Relaxed structures from a DFT study of Y on Mo's site at the coherent twin boundary on (112) in Mo (Im-3m)

They can include metastable forms and reference structures, such as a clean host or a free molecule. Learned potentials proposed many of the starting structures, and made any amorphous part.

A guest at one site (Mo167Y), relaxed in r2SCAN with the slip held:
168
Lattice="0 -8.9119 0 8.1861 4.4559 0 0 0 36.1514" pbc="T T T"
Mo 0.904 -6.684 1.211
Mo 3.64 -6.684 1.208
Mo 0.909 -2.228 1.21
Mo 3.635 -2.228 1.21
Mo 6.362 -2.228 1.208
Mo 6.365 2.228 1.21
Mo 2.726 -4.456 2.492
Mo 5.462 -4.451 2.49
Mo 8.185 -4.455 2.495
Mo 2.726 0 2.492
Mo 5.462 -0.005 2.49
Mo 8.185 -0.001 2.495
Mo 1.827 -6.684 3.77
Mo 1.82 -2.228 3.785
Mo 4.546 -2.228 3.792
Mo 7.283 -2.228 3.796
Mo 4.549 2.228 3.776
Mo 7.278 2.228 3.778
Mo 3.656 -4.464 5.042
Mo 3.656 0.008 5.042
Mo 6.367 -4.465 5.06
Mo 0.919 -4.447 5.058
Mo 0.919 -0.009 5.058
Mo 6.367 0.009 5.06
Mo 2.729 -6.684 6.327
Mo 8.159 -2.228 6.288
Mo 5.451 2.228 6.337
Mo 8.157 2.228 6.349
Mo 2.712 -2.228 6.365
Mo 5.432 -2.228 6.355
Mo 4.552 -4.466 7.61
Mo 7.255 -4.469 7.606
Mo 1.857 -4.389 7.573
Mo 1.857 -0.067 7.573
Mo 4.552 0.01 7.61
Mo 7.255 0.013 7.606
Y 0.876 -6.684 8.986
Mo 3.751 -6.684 8.986
Mo 0.889 -2.228 8.986
Mo 3.637 -2.228 8.986
Mo 6.223 -2.228 8.986
Mo 6.368 2.228 8.986
Mo 4.552 -4.466 10.362
Mo 7.255 -4.469 10.366
Mo 1.857 -4.389 10.399
Mo 1.857 -0.067 10.399
Mo 4.552 0.01 10.362
Mo 7.255 0.013 10.366
Mo 2.729 -6.684 11.645
Mo 2.712 -2.228 11.607
Mo 5.432 -2.228 11.617
Mo 5.451 2.228 11.635
Mo 8.157 2.228 11.623
Mo 8.159 -2.228 11.684
Mo 3.656 -4.464 12.93
Mo 6.367 -4.465 12.912
Mo 0.919 -4.447 12.914
Mo 0.919 -0.009 12.914
Mo 3.656 0.008 12.93
Mo 6.367 0.009 12.912
Mo 1.827 -6.684 14.202
Mo 1.82 -2.228 14.187
Mo 4.546 -2.228 14.18
Mo 7.283 -2.228 14.176
Mo 4.549 2.228 14.196
Mo 7.278 2.228 14.194
Mo 2.726 -4.456 15.48
Mo 5.462 -4.451 15.482
Mo 8.185 -4.455 15.477
Mo 2.726 0 15.48
Mo 5.462 -0.005 15.482
Mo 8.185 -0.001 15.477
Mo 0.904 -6.684 16.761
Mo 3.64 -6.684 16.764
Mo 0.909 -2.228 16.762
Mo 3.635 -2.228 16.762
Mo 6.362 -2.228 16.764
Mo 6.365 2.228 16.762
Mo 1.819 -4.456 18.045
Mo 4.547 -4.456 18.046
Mo 7.278 -4.456 18.046
Mo 1.819 0 18.045
Mo 4.547 0 18.046
Mo 7.278 0 18.046
Mo 0.001 -6.684 19.326
Mo 2.729 -6.684 19.326
Mo 0 -2.228 19.325
Mo 2.73 -2.228 19.326
Mo 5.459 -2.228 19.325
Mo 5.459 2.228 19.327
Mo 0.913 -4.455 20.61
Mo 3.641 -4.455 20.609
Mo 6.369 -4.455 20.61
Mo 0.913 0 20.61
Mo 3.641 -0.001 20.609
Mo 6.369 -0.001 20.61
Mo 1.816 -6.684 21.897
Mo 1.815 -2.228 21.896
Mo 4.544 -2.228 21.897
Mo 7.274 -2.228 21.896
Mo 4.544 2.228 21.898
Mo 7.274 2.228 21.897
Mo 2.722 -4.456 23.175
Mo 5.45 -4.456 23.174
Mo 8.179 -4.456 23.174
Mo 2.722 0 23.175
Mo 5.45 0 23.174
Mo 8.179 0 23.174
Mo 0.918 -6.684 24.458
Mo 3.647 -6.684 24.458
Mo 0.918 -2.228 24.458
Mo 3.647 -2.228 24.457
Mo 6.376 -2.228 24.458
Mo 6.375 2.228 24.458
Mo 1.818 -4.456 25.708
Mo 4.547 -4.456 25.709
Mo 7.276 -4.456 25.708
Mo 1.818 0 25.708
Mo 4.547 0 25.709
Mo 7.276 0 25.708
Mo 0.014 -6.684 27.062
Mo 2.743 -6.684 27.062
Mo 0.014 -2.228 27.062
Mo 2.743 -2.228 27.062
Mo 5.472 -2.228 27.062
Mo 5.472 2.228 27.062
Mo 1.818 -4.456 28.415
Mo 4.547 -4.456 28.414
Mo 7.276 -4.456 28.415
Mo 1.818 0 28.415
Mo 4.547 0 28.414
Mo 7.276 0 28.415
Mo 0.918 -6.684 29.665
Mo 3.647 -6.684 29.665
Mo 0.918 -2.228 29.666
Mo 3.647 -2.228 29.666
Mo 6.376 -2.228 29.665
Mo 6.375 2.228 29.666
Mo 2.722 -4.456 30.949
Mo 5.45 -4.456 30.95
Mo 8.179 -4.456 30.95
Mo 2.722 0 30.949
Mo 5.45 0 30.95
Mo 8.179 0 30.95
Mo 1.816 -6.684 32.227
Mo 1.815 -2.228 32.227
Mo 4.544 -2.228 32.226
Mo 7.274 -2.228 32.228
Mo 4.544 2.228 32.226
Mo 7.274 2.228 32.226
Mo 0.913 -4.455 33.513
Mo 3.641 -4.455 33.514
Mo 6.369 -4.455 33.513
Mo 0.913 0 33.513
Mo 3.641 -0.001 33.514
Mo 6.369 -0.001 33.513
Mo 0.001 -6.684 34.797
Mo 2.729 -6.684 34.798
Mo 0 -2.228 34.799
Mo 2.73 -2.228 34.798
Mo 5.459 -2.228 34.799
Mo 5.459 2.228 34.796
Mo 1.819 -4.456 36.078
Mo 4.547 -4.456 36.077
Mo 7.278 -4.456 36.078
Mo 1.819 0 36.078
Mo 4.547 0 36.077
Mo 7.278 0 36.078

A guest at one site (Mo167Y), relaxed in r2SCAN with the slip held:
168
Lattice="0 -8.9119 0 8.1861 4.4559 0 0 0 36.1514" pbc="T T T"
Mo 0.906 -6.685 1.212
Mo 3.634 -6.685 1.207
Mo 0.906 -2.227 1.212
Mo 3.634 -2.227 1.207
Mo 6.37 -2.232 1.207
Mo 6.37 2.232 1.207
Mo 2.724 -4.456 2.495
Mo 5.449 -4.456 2.502
Mo 0.005 0 2.508
Mo 2.731 0 2.481
Mo 5.451 0 2.492
Mo 8.182 0 2.488
Mo 1.822 -6.676 3.779
Mo 1.822 -2.236 3.779
Mo 4.56 -2.221 3.769
Mo 7.27 -2.222 3.779
Mo 4.56 2.221 3.769
Mo 7.27 2.222 3.779
Mo 0.895 0 5.017
Mo 6.388 0 5.046
Mo 0.9 -4.456 5.056
Mo 3.64 -4.456 5.072
Mo 6.368 -4.456 5.063
Mo 3.647 0 5.059
Mo 2.752 -6.623 6.322
Mo 2.752 -2.289 6.322
Mo 5.449 -2.227 6.346
Mo 5.449 2.227 6.346
Mo 8.172 -2.227 6.357
Mo 8.172 2.227 6.357
Mo 1.845 -4.456 7.622
Mo 4.589 -4.456 7.62
Mo 7.199 -4.456 7.615
Mo 4.701 0 7.608
Mo 7.283 0 7.589
Y 1.89 0 7.735
Mo 0.868 -6.552 9.045
Mo 3.648 -6.641 9.024
Mo 0.868 -2.36 9.045
Mo 3.648 -2.271 9.024
Mo 6.358 -2.228 9.007
Mo 6.358 2.228 9.007
Mo 4.547 -4.456 10.344
Mo 7.31 -4.456 10.34
Mo 4.515 0 10.34
Mo 1.813 -4.456 10.381
Mo 7.243 0 10.362
Mo 1.802 0 10.498
Mo 2.724 -6.669 11.632
Mo 2.724 -2.243 11.632
Mo 5.449 -2.231 11.62
Mo 8.157 -2.214 11.63
Mo 5.449 2.231 11.62
Mo 8.157 2.214 11.63
Mo 0.903 -4.456 12.914
Mo 3.643 -4.456 12.903
Mo 6.369 -4.456 12.902
Mo 0.916 0 12.901
Mo 3.658 0 12.918
Mo 6.358 0 12.909
Mo 1.822 -6.683 14.189
Mo 1.822 -2.229 14.189
Mo 4.55 -2.23 14.188
Mo 7.279 -2.233 14.185
Mo 4.55 2.23 14.188
Mo 7.279 2.233 14.185
Mo 2.726 -4.456 15.476
Mo 5.454 -4.456 15.472
Mo 8.181 -4.456 15.484
Mo 2.723 0 15.473
Mo 5.459 0 15.476
Mo 8.181 0 15.474
Mo 0.909 -6.683 16.761
Mo 3.639 -6.684 16.757
Mo 0.909 -2.229 16.761
Mo 3.639 -2.228 16.757
Mo 6.365 -2.227 16.761
Mo 6.365 2.227 16.761
Mo 1.821 -4.456 18.039
Mo 4.55 -4.456 18.041
Mo 7.279 -4.456 18.037
Mo 1.823 0 18.044
Mo 4.548 0 18.041
Mo 7.278 0 18.04
Mo 0.004 -6.684 19.322
Mo 2.732 -6.684 19.323
Mo 0.004 -2.228 19.322
Mo 2.732 -2.228 19.323
Mo 5.462 -2.229 19.321
Mo 5.462 2.229 19.321
Mo 0.915 -4.456 20.606
Mo 3.644 -4.456 20.605
Mo 6.372 -4.456 20.608
Mo 0.914 0 20.604
Mo 3.645 0 20.606
Mo 6.372 0 20.606
Mo 1.819 -6.684 21.893
Mo 1.819 -2.228 21.893
Mo 4.547 -2.228 21.894
Mo 7.277 -2.228 21.894
Mo 4.547 2.228 21.894
Mo 7.277 2.228 21.894
Mo 2.724 -4.456 23.17
Mo 5.454 -4.456 23.169
Mo 8.183 -4.456 23.171
Mo 2.724 0 23.17
Mo 5.454 0 23.171
Mo 8.182 0 23.17
Mo 0.921 -6.684 24.455
Mo 3.65 -6.684 24.453
Mo 0.921 -2.228 24.455
Mo 3.65 -2.228 24.453
Mo 6.379 -2.228 24.454
Mo 6.379 2.228 24.454
Mo 1.823 -4.456 25.705
Mo 4.55 -4.456 25.705
Mo 7.277 -4.456 25.704
Mo 1.823 0 25.706
Mo 4.55 0 25.705
Mo 7.279 0 25.707
Mo 0.014 -6.684 27.057
Mo 2.742 -6.684 27.058
Mo 0.014 -2.228 27.057
Mo 2.742 -2.228 27.058
Mo 5.471 -2.228 27.058
Mo 5.471 2.228 27.058
Mo 1.81 -4.456 28.411
Mo 4.54 -4.456 28.411
Mo 7.27 -4.456 28.411
Mo 1.811 0 28.413
Mo 4.542 0 28.411
Mo 7.269 0 28.413
Mo 0.913 -6.684 29.664
Mo 3.641 -6.684 29.662
Mo 0.913 -2.228 29.664
Mo 3.641 -2.228 29.662
Mo 6.37 -2.229 29.663
Mo 6.37 2.229 29.663
Mo 2.716 -4.456 30.948
Mo 5.444 -4.456 30.946
Mo 8.173 -4.456 30.95
Mo 2.717 0 30.947
Mo 5.443 0 30.947
Mo 8.173 0 30.947
Mo 1.811 -6.684 32.223
Mo 1.811 -2.228 32.223
Mo 4.54 -2.229 32.226
Mo 7.267 -2.228 32.224
Mo 4.54 2.229 32.226
Mo 7.267 2.228 32.224
Mo 0.906 -4.456 33.513
Mo 3.636 -4.456 33.511
Mo 6.366 -4.456 33.513
Mo 0.906 0 33.51
Mo 3.634 0 33.512
Mo 6.364 0 33.511
Mo 2.725 -6.684 34.796
Mo 2.725 -2.228 34.796
Mo 5.452 -2.227 34.793
Mo 8.184 -2.228 34.794
Mo 5.452 2.227 34.793
Mo 8.184 2.228 34.794
Mo 1.817 -4.456 36.076
Mo 4.544 -4.456 36.078
Mo 7.27 -4.456 36.076
Mo 1.814 0 36.082
Mo 4.547 0 36.076
Mo 7.271 0 36.078

A guest at one site (Mo167Y), relaxed in r2SCAN with the slip held:
168
Lattice="0 -8.9119 0 8.1861 4.4559 0 0 0 36.1514" pbc="T T T"
Mo 0.916 -6.684 1.196
Mo 3.639 -6.684 1.205
Mo 0.907 -2.228 1.215
Mo 3.634 -2.228 1.22
Mo 6.374 -2.228 1.225
Mo 6.367 2.228 1.208
Mo 2.734 -4.462 2.482
Mo 5.447 -4.464 2.491
Mo 0.001 -4.446 2.493
Mo 0.001 -0.01 2.493
Mo 2.734 0.006 2.482
Mo 5.447 0.008 2.491
Mo 7.254 -2.228 3.717
Mo 1.83 -6.684 3.772
Mo 1.817 -2.228 3.801
Mo 4.537 -2.228 3.788
Mo 4.55 2.228 3.775
Mo 7.254 2.228 3.783
Mo 0.937 -4.387 5.039
Mo 0.937 -0.069 5.039
Mo 3.64 -4.457 5.065
Mo 6.349 -4.476 5.065
Mo 3.64 0.001 5.065
Mo 6.349 0.02 5.065
Mo 2.785 -6.684 6.359
Mo 2.737 -2.228 6.382
Mo 5.359 -2.228 6.372
Y 8.161 -2.228 6.397
Mo 5.416 2.228 6.358
Mo 8.176 2.228 6.371
Mo 4.548 -4.453 7.641
Mo 1.848 -4.433 7.645
Mo 1.848 -0.023 7.645
Mo 4.548 -0.003 7.641
Mo 7.242 -4.535 7.685
Mo 7.242 0.079 7.685
Mo 3.626 -6.684 9.003
Mo 0.917 -2.228 9.019
Mo 3.626 -2.228 9.022
Mo 6.337 -2.228 9.042
Mo 6.356 2.228 8.975
Mo 0.932 -6.684 9.084
Mo 1.829 -4.451 10.373
Mo 4.553 -4.462 10.36
Mo 7.289 -4.453 10.385
Mo 1.829 -0.005 10.373
Mo 4.553 0.006 10.36
Mo 7.289 -0.003 10.385
Mo 0 -6.684 11.638
Mo 2.731 -6.684 11.625
Mo 2.725 -2.228 11.618
Mo 5.457 -2.228 11.613
Mo 5.456 2.228 11.615
Mo 8.177 2.228 11.614
Mo 0.927 -4.455 12.909
Mo 3.654 -4.455 12.906
Mo 6.379 -4.456 12.904
Mo 0.927 -0.001 12.909
Mo 3.654 -0.001 12.906
Mo 6.379 0 12.904
Mo 1.828 -6.684 14.186
Mo 1.825 -2.228 14.182
Mo 4.555 -2.228 14.182
Mo 7.284 -2.228 14.181
Mo 4.555 2.228 14.183
Mo 7.283 2.228 14.181
Mo 0 -4.455 15.473
Mo 2.731 -4.456 15.472
Mo 5.458 -4.456 15.472
Mo 0 -0.001 15.473
Mo 2.731 0 15.472
Mo 5.458 0.001 15.472
Mo 0.91 -6.684 16.755
Mo 3.639 -6.684 16.755
Mo 0.91 -2.228 16.754
Mo 3.638 -2.228 16.755
Mo 6.367 -2.228 16.756
Mo 6.367 2.228 16.755
Mo 1.819 -4.456 18.037
Mo 4.548 -4.456 18.037
Mo 7.277 -4.456 18.037
Mo 1.819 0 18.037
Mo 4.548 0 18.037
Mo 7.277 0 18.037
Mo -0.001 -6.684 19.319
Mo 2.728 -6.684 19.319
Mo 0 -2.228 19.318
Mo 2.728 -2.228 19.318
Mo 5.457 -2.228 19.318
Mo 5.457 2.228 19.318
Mo 0.909 -4.456 20.603
Mo 3.638 -4.456 20.603
Mo 6.366 -4.456 20.603
Mo 0.909 0 20.603
Mo 3.638 0 20.603
Mo 6.366 0 20.603
Mo 1.811 -6.684 21.891
Mo 1.811 -2.228 21.891
Mo 4.54 -2.228 21.891
Mo 7.268 -2.228 21.891
Mo 4.54 2.228 21.891
Mo 7.269 2.228 21.891
Mo 2.715 -4.456 23.167
Mo 5.444 -4.456 23.168
Mo 8.173 -4.456 23.167
Mo 2.715 0 23.167
Mo 5.444 0 23.168
Mo 8.173 0 23.167
Mo 0.911 -6.684 24.452
Mo 3.64 -6.684 24.451
Mo 0.911 -2.228 24.452
Mo 3.639 -2.228 24.451
Mo 6.368 -2.228 24.452
Mo 6.368 2.228 24.452
Mo 1.809 -4.456 25.703
Mo 4.537 -4.456 25.703
Mo 7.267 -4.456 25.703
Mo 1.809 0 25.703
Mo 4.537 0 25.703
Mo 7.267 0 25.703
Mo 0.006 -6.684 27.057
Mo 2.735 -6.684 27.057
Mo 0.006 -2.228 27.056
Mo 2.735 -2.228 27.056
Mo 5.463 -2.228 27.056
Mo 5.464 2.228 27.056
Mo 1.819 -4.456 28.408
Mo 4.548 -4.455 28.41
Mo 7.276 -4.455 28.41
Mo 1.819 0 28.408
Mo 4.548 -0.001 28.41
Mo 7.276 -0.001 28.41
Mo 0.921 -6.684 29.663
Mo 3.649 -6.684 29.662
Mo 0.92 -2.228 29.663
Mo 3.648 -2.228 29.662
Mo 6.378 -2.228 29.664
Mo 6.377 2.228 29.662
Mo 2.726 -4.455 30.948
Mo 5.453 -4.456 30.947
Mo 2.726 -0.001 30.948
Mo 5.453 0 30.947
Mo 8.184 0.001 30.946
Mo 8.184 4.455 30.946
Mo 1.819 -6.684 32.223
Mo 1.82 -2.228 32.224
Mo 4.55 -2.228 32.226
Mo 7.277 -2.228 32.221
Mo 4.549 2.228 32.223
Mo 7.277 2.228 32.224
Mo 0.916 -4.457 33.51
Mo 3.643 -4.456 33.509
Mo 6.375 -4.456 33.509
Mo 0.916 0.001 33.51
Mo 3.643 0 33.509
Mo 6.375 0 33.509
Mo 0.002 -6.684 34.798
Mo 2.736 -6.684 34.794
Mo 0.006 -2.228 34.795
Mo 2.732 -2.228 34.795
Mo 5.458 -2.228 34.792
Mo 5.461 2.228 34.795
Mo 1.823 -4.456 36.076
Mo 4.556 -4.452 36.075
Mo 7.28 -4.455 36.08
Mo 1.823 0 36.076
Mo 4.556 -0.004 36.075
Mo 7.28 -0.001 36.08

A guest at one site (Mo167Y), relaxed in r2SCAN with the slip held:
168
Lattice="0 -8.9119 0 8.1861 4.4559 0 0 0 36.1514" pbc="T T T"
Y 0.911 -6.684 1.234
Mo 3.718 -6.684 1.229
Mo 0.91 -2.228 1.233
Mo 3.664 -2.228 1.245
Mo 6.289 -2.228 1.235
Mo 6.341 2.228 1.219
Mo 5.462 -4.454 2.539
Mo 2.755 -4.437 2.543
Mo 2.755 -0.018 2.543
Mo 5.462 -0.001 2.539
Mo 8.16 0.073 2.563
Mo 8.16 4.383 2.563
Mo 1.848 -2.228 3.834
Mo 4.555 -2.228 3.842
Mo 4.57 2.228 3.828
Mo 7.287 2.228 3.815
Mo 1.851 -6.684 3.898
Mo 7.273 -2.228 3.852
Mo 6.373 -4.451 5.124
Mo 0.92 -4.446 5.115
Mo 3.66 -4.447 5.116
Mo 0.92 -0.01 5.115
Mo 3.66 -0.009 5.116
Mo 6.373 -0.005 5.124
Mo 2.723 -6.684 6.385
Mo 0 -2.228 6.394
Mo 2.727 -2.228 6.402
Mo 5.455 -2.228 6.406
Mo 8.175 -2.228 6.412
Mo 5.46 2.228 6.387
Mo 1.825 -4.457 7.648
Mo 1.825 0.001 7.648
Mo 4.55 -4.459 7.654
Mo 7.281 -4.456 7.654
Mo 4.55 0.003 7.654
Mo 7.281 0 7.654
Mo 0.905 -6.684 9.003
Mo 3.634 -6.684 9.009
Mo 0.899 -2.228 9.007
Mo 3.627 -2.228 9.005
Mo 6.357 -2.228 9.008
Mo 6.358 2.228 9.008
Mo 1.825 -4.455 10.36
Mo 4.555 -4.456 10.364
Mo 7.283 -4.456 10.361
Mo 1.825 -0.001 10.36
Mo 4.555 0 10.364
Mo 7.283 0 10.361
Mo 2.724 -6.684 11.61
Mo 2.724 -2.228 11.611
Mo 5.452 -2.228 11.612
Mo 8.182 -2.228 11.611
Mo 5.454 2.228 11.612
Mo 8.182 2.228 11.612
Mo 0.921 -4.456 12.896
Mo 3.649 -4.456 12.896
Mo 6.378 -4.456 12.897
Mo 0.921 0 12.896
Mo 3.649 0 12.896
Mo 6.378 0 12.897
Mo 1.825 -6.684 14.172
Mo 1.825 -2.228 14.173
Mo 4.554 -2.228 14.173
Mo 7.282 -2.228 14.173
Mo 4.554 2.228 14.172
Mo 7.283 2.228 14.172
Mo 0 -4.456 15.461
Mo 2.728 -4.456 15.461
Mo 5.457 -4.456 15.461
Mo 0 0 15.461
Mo 2.728 0 15.461
Mo 5.457 0 15.461
Mo 0.909 -6.684 16.745
Mo 3.638 -6.684 16.745
Mo 0.91 -2.228 16.745
Mo 3.638 -2.228 16.745
Mo 6.367 -2.228 16.745
Mo 6.367 2.228 16.745
Mo 1.819 -4.456 18.027
Mo 4.548 -4.456 18.027
Mo 7.277 -4.456 18.027
Mo 1.819 0 18.027
Mo 4.548 0 18.027
Mo 7.277 0 18.027
Mo 0 -6.684 19.308
Mo 2.729 -6.684 19.308
Mo 0 -2.228 19.308
Mo 2.729 -2.228 19.308
Mo 5.458 -2.228 19.308
Mo 5.458 2.228 19.308
Mo 0.91 -4.456 20.592
Mo 3.639 -4.456 20.592
Mo 6.367 -4.456 20.593
Mo 0.91 0 20.592
Mo 3.639 0 20.592
Mo 6.367 0 20.593
Mo 1.813 -6.684 21.881
Mo 1.813 -2.228 21.881
Mo 4.542 -2.228 21.88
Mo 7.271 -2.228 21.88
Mo 4.542 2.228 21.881
Mo 7.271 2.228 21.881
Mo 2.718 -4.456 23.157
Mo 5.446 -4.456 23.157
Mo 8.175 -4.456 23.157
Mo 2.718 0 23.157
Mo 5.446 0 23.157
Mo 8.175 0 23.157
Mo 0.913 -6.684 24.442
Mo 3.642 -6.684 24.441
Mo 0.913 -2.228 24.442
Mo 3.642 -2.228 24.442
Mo 6.37 -2.228 24.442
Mo 6.371 2.228 24.442
Mo 1.812 -4.456 25.693
Mo 4.541 -4.456 25.693
Mo 7.269 -4.456 25.693
Mo 1.812 0 25.693
Mo 4.541 0 25.693
Mo 7.269 0 25.693
Mo 0.007 -6.684 27.045
Mo 2.734 -6.684 27.046
Mo 0.009 -2.228 27.048
Mo 2.738 -2.228 27.047
Mo 5.467 -2.228 27.047
Mo 5.466 2.228 27.046
Mo 1.812 -4.457 28.4
Mo 4.541 -4.457 28.396
Mo 7.272 -4.456 28.399
Mo 1.812 0.001 28.4
Mo 4.541 0.001 28.396
Mo 7.272 0 28.399
Mo 6.367 -2.228 29.649
Mo 0.91 -6.684 29.655
Mo 3.644 -6.684 29.65
Mo 0.914 -2.228 29.652
Mo 3.641 -2.228 29.651
Mo 6.371 2.228 29.653
Mo 2.718 -4.456 30.934
Mo 5.451 -4.452 30.935
Mo 8.175 -4.455 30.94
Mo 2.718 0 30.934
Mo 5.451 -0.004 30.935
Mo 8.175 -0.001 30.94
Mo 1.819 -6.684 32.201
Mo 1.809 -2.228 32.22
Mo 4.535 -2.228 32.226
Mo 7.273 -2.228 32.229
Mo 4.54 2.228 32.208
Mo 7.268 2.228 32.213
Mo 3.644 -4.462 33.493
Mo 6.355 -4.466 33.5
Mo 0.909 -4.447 33.501
Mo 0.909 -0.009 33.501
Mo 3.644 0.006 33.493
Mo 6.355 0.01 33.5
Mo 8.16 -2.228 34.721
Mo 2.739 -6.684 34.772
Mo 2.722 -2.228 34.811
Mo 5.443 -2.228 34.796
Mo 5.456 2.228 34.782
Mo 8.162 2.228 34.79
Mo 4.545 -4.457 36.08
Mo 7.253 -4.474 36.077
Mo 1.846 -4.384 36.053
Mo 1.846 -0.072 36.053
Mo 4.545 0.001 36.08
Mo 7.253 0.018 36.077

A guest at one site (Mo167Y), relaxed in r2SCAN with the slip held:
168
Lattice="0 -8.9119 0 8.1861 4.4559 0 0 0 36.1514" pbc="T T T"
Mo 3.664 -6.666 1.256
Mo 0.884 -6.611 1.279
Mo 0.884 -2.301 1.279
Mo 3.664 -2.246 1.256
Mo 6.371 -2.23 1.252
Mo 6.371 2.23 1.252
Mo 0.006 -4.456 2.525
Mo 2.754 -4.456 2.545
Mo 5.473 0 2.537
Mo 5.459 -4.456 2.553
Mo 8.177 -4.456 2.562
Mo 2.755 0 2.61
Mo 1.826 -6.675 3.836
Mo 1.826 -2.237 3.836
Mo 4.567 -2.237 3.838
Mo 7.278 -2.233 3.845
Mo 4.567 2.237 3.838
Mo 7.278 2.233 3.845
Mo 0.925 -4.456 5.107
Mo 3.652 -4.456 5.115
Mo 6.381 -4.456 5.12
Mo 0.916 0 5.123
Mo 3.65 0 5.097
Mo 6.385 0 5.103
Mo 2.725 -6.684 6.395
Mo 2.725 -2.228 6.395
Mo 5.45 -2.225 6.4
Mo 8.183 -2.228 6.402
Mo 5.45 2.225 6.4
Mo 8.183 2.228 6.402
Mo 4.555 -4.456 7.65
Mo 1.833 0 7.645
Mo 1.824 -4.456 7.652
Mo 7.28 -4.456 7.652
Mo 4.556 0 7.654
Mo 7.282 0 7.651
Mo 0.902 -6.685 9.004
Mo 3.629 -6.684 9.007
Mo 0.902 -2.227 9.004
Mo 3.629 -2.227 9.007
Mo 6.359 -2.228 9.007
Mo 6.359 2.228 9.007
Mo 1.827 -4.456 10.359
Mo 4.554 -4.456 10.357
Mo 7.284 -4.456 10.359
Mo 1.826 0 10.358
Mo 4.557 0 10.358
Mo 7.286 0 10.358
Mo 2.726 -6.685 11.608
Mo 2.726 -2.227 11.608
Mo 5.454 -2.228 11.609
Mo 8.182 -2.228 11.609
Mo 5.454 2.228 11.609
Mo 8.182 2.228 11.609
Mo 0.922 -4.456 12.894
Mo 3.65 -4.456 12.893
Mo 6.378 -4.456 12.893
Mo 0.922 0 12.894
Mo 3.65 0 12.894
Mo 6.379 0 12.894
Mo 1.825 -6.684 14.17
Mo 1.825 -2.228 14.17
Mo 4.554 -2.228 14.17
Mo 7.283 -2.228 14.17
Mo 4.554 2.228 14.17
Mo 7.283 2.228 14.17
Mo 0 -4.456 15.458
Mo 2.728 -4.456 15.458
Mo 5.457 -4.456 15.458
Mo 0 0 15.458
Mo 2.729 0 15.458
Mo 5.457 0 15.458
Mo 0.91 -6.684 16.742
Mo 3.638 -6.684 16.742
Mo 0.91 -2.228 16.742
Mo 3.638 -2.228 16.742
Mo 6.367 -2.228 16.742
Mo 6.367 2.228 16.742
Mo 1.819 -4.456 18.024
Mo 4.548 -4.456 18.024
Mo 7.276 -4.456 18.024
Mo 1.819 0 18.024
Mo 4.548 0 18.024
Mo 7.277 0 18.024
Mo 0 -6.684 19.306
Mo 2.729 -6.684 19.306
Mo 0 -2.228 19.306
Mo 2.729 -2.228 19.306
Mo 5.457 -2.228 19.305
Mo 5.457 2.228 19.305
Mo 0.91 -4.456 20.589
Mo 3.638 -4.456 20.589
Mo 6.367 -4.456 20.589
Mo 0.91 0 20.589
Mo 3.638 0 20.59
Mo 6.367 0 20.589
Mo 1.813 -6.684 21.878
Mo 1.813 -2.228 21.878
Mo 4.541 -2.228 21.878
Mo 7.27 -2.228 21.877
Mo 4.541 2.228 21.878
Mo 7.27 2.228 21.877
Mo 2.716 -4.456 23.154
Mo 5.445 -4.456 23.154
Mo 8.175 -4.456 23.153
Mo 2.716 0 23.154
Mo 5.446 0 23.154
Mo 8.174 0 23.154
Mo 0.912 -6.685 24.439
Mo 3.642 -6.684 24.438
Mo 0.912 -2.227 24.439
Mo 3.642 -2.228 24.438
Mo 6.37 -2.228 24.438
Mo 6.37 2.228 24.438
Mo 1.811 -4.456 25.689
Mo 4.538 -4.456 25.689
Mo 7.267 -4.456 25.69
Mo 1.813 0 25.69
Mo 4.541 0 25.688
Mo 7.27 0 25.691
Mo 0.01 -6.684 27.041
Mo 2.736 -6.685 27.043
Mo 0.01 -2.227 27.041
Mo 2.736 -2.227 27.043
Mo 5.466 -2.228 27.04
Mo 5.466 2.228 27.04
Mo 1.814 -4.456 28.396
Mo 4.542 -4.456 28.396
Mo 7.269 -4.456 28.394
Mo 1.805 0 28.403
Mo 4.545 0 28.395
Mo 7.269 0 28.398
Mo 3.642 -6.684 29.646
Mo 3.642 -2.228 29.646
Mo 6.375 -2.231 29.648
Mo 6.375 2.231 29.648
Mo 0.913 -6.684 29.653
Mo 0.913 -2.228 29.653
Mo 2.713 -4.456 30.941
Mo 5.439 -4.456 30.945
Mo 2.722 0 30.924
Mo 5.443 0 30.928
Mo 8.173 0 30.933
Mo 8.174 -4.456 30.951
Mo 1.812 -6.675 32.211
Mo 1.812 -2.237 32.211
Mo 4.547 -2.223 32.202
Mo 7.258 -2.219 32.21
Mo 4.547 2.223 32.202
Mo 7.258 2.219 32.21
Mo 0.883 0 33.438
Mo 0.884 -4.456 33.503
Mo 3.632 -4.456 33.523
Mo 6.351 -4.456 33.51
Mo 3.647 0 33.485
Mo 6.365 0 33.494
Mo 2.754 -6.611 34.768
Mo 2.754 -2.301 34.768
Mo 5.454 -2.226 34.795
Mo 8.161 -2.21 34.791
Mo 5.454 2.226 34.795
Mo 8.161 2.21 34.791
Mo 1.819 -4.456 36.1
Mo 4.572 -4.456 36.112
Mo 7.199 -4.456 36.104
Y 1.819 0 36.1
Mo 4.626 0 36.095
Mo 7.252 0 36.087
